Relaxed crystal structures

YCu11Al (C2/m), relaxed in r2SCAN:
{"group": "C2/m", "cell": {"a": 4.792, "b": 11.793, "c": 6.49, "beta": 111.46}, "sites": [["Y", "2a", 0, 0, 0], ["Cu", "2c", 0, 0, 0.5], ["Cu", "4e", 0.25, 0.25, 0], ["Cu", "8j", 0.1097, 0.3879, 0.2218], ["Cu", "8j", 0.1722, 0.1793, 0.3526], ["Al", "2d", 0, 0.5, 0.5]]}

HoCu11Si (C2/m), relaxed in r2SCAN:
{"group": "C2/m", "cell": {"a": 4.721, "b": 11.832, "c": 6.374, "beta": 110.79}, "sites": [["Ho", "2a", 0, 0, 0], ["Cu", "2c", 0, 0, 0.5], ["Cu", "4e", 0.25, 0.25, 0], ["Cu", "8j", 0.105, 0.3891, 0.2229], ["Cu", "8j", 0.1731, 0.1777, 0.3546], ["Si", "2d", 0, 0.5, 0.5]]}

La2IrCu3 (Fmmm), relaxed in r2SCAN:
{"group": "Fmmm", "cell": {"a": 7.894, "b": 8.721, "c": 14.535}, "sites": [["La", "8f", 0.25, 0.25, 0.25], ["La", "8g", 0.2401, 0, 0], ["Ir", "8i", 0, 0, 0.159], ["Cu", "8i", 0, 0, 0.3339], ["Cu", "16m", 0, 0.2411, 0.4171]]}

La2IrCu3 (Pmmn), relaxed in r2SCAN:
{"group": "Pmmn", "origin": 2, "cell": {"a": 4.212, "b": 7.878, "c": 7.573}, "sites": [["La", "4e", 0.25, 0.5059, 0.2347], ["Ir", "2a", 0.25, 0.25, 0.9057], ["Cu", "2a", 0.25, 0.25, 0.5732], ["Cu", "2b", 0.25, 0.75, 0.5868], ["Cu", "2b", 0.25, 0.75, 0.9073]]}

Y2IrCu3 (P21/m), no spin, relaxed in r2SCAN:
{"group": "P2_1/m", "cell": {"a": 6.885, "b": 4.186, "c": 7.489, "beta": 88.07}, "sites": [["Y", "2e", 0.4976, 0.25, 0.8074], ["Y", "2e", -0.0066, 0.25, 0.7112], ["Ir", "2e", 0.2195, 0.25, 0.1057], ["Cu", "2e", 0.821, 0.25, 0.0888], ["Cu", "2e", 0.3215, 0.25, 0.4273], ["Cu", "2e", 0.6999, 0.25, 0.4088]]}

Y3MgCu4 (R-3m), relaxed in r2SCAN:
{"group": "R-3m", "cell": {"a": 4.794, "c": 23.553}, "sites": [["Y", "3a", 0, 0, 0], ["Y", "6c", 0, 0, 0.2448], ["Mg", "3b", 0, 0, 0.5], ["Cu", "6c", 0, 0, 0.1236], ["Cu", "6c", 0, 0, 0.377]]}

La2Cu15Zn2 (R-3m), relaxed in r2SCAN:
{"group": "R-3m", "cell": {"a": 8.611, "c": 12.644}, "sites": [["La", "6c", 0, 0, 0.3499], ["Cu", "9d", 0.5, 0, 0.5], ["Cu", "18f", 0.2916, 0, 0], ["Cu", "18h", 0.1638, 0.8362, 0.1776], ["Zn", "6c", 0, 0, 0.0993]]}

SrCu4Ga2 (I4/mcm), relaxed in r2SCAN:
{"group": "I4/mcm", "cell": {"a": 7.789, "c": 7.464}, "sites": [["Sr", "4a", 0, 0, 0.25], ["Cu", "16l", 0.1383, 0.6383, 0.1624], ["Ga", "8h", 0.3415, 0.8415, 0]]}

SrCu4Ga2 (I4/mmm), relaxed in r2SCAN:
{"group": "I4/mmm", "cell": {"a": 6.48, "c": 5.225}, "sites": [["Sr", "2a", 0, 0, 0], ["Cu", "8h", 0.3128, 0.3128, 0], ["Ga", "4d", 0, 0.5, 0.25]]}
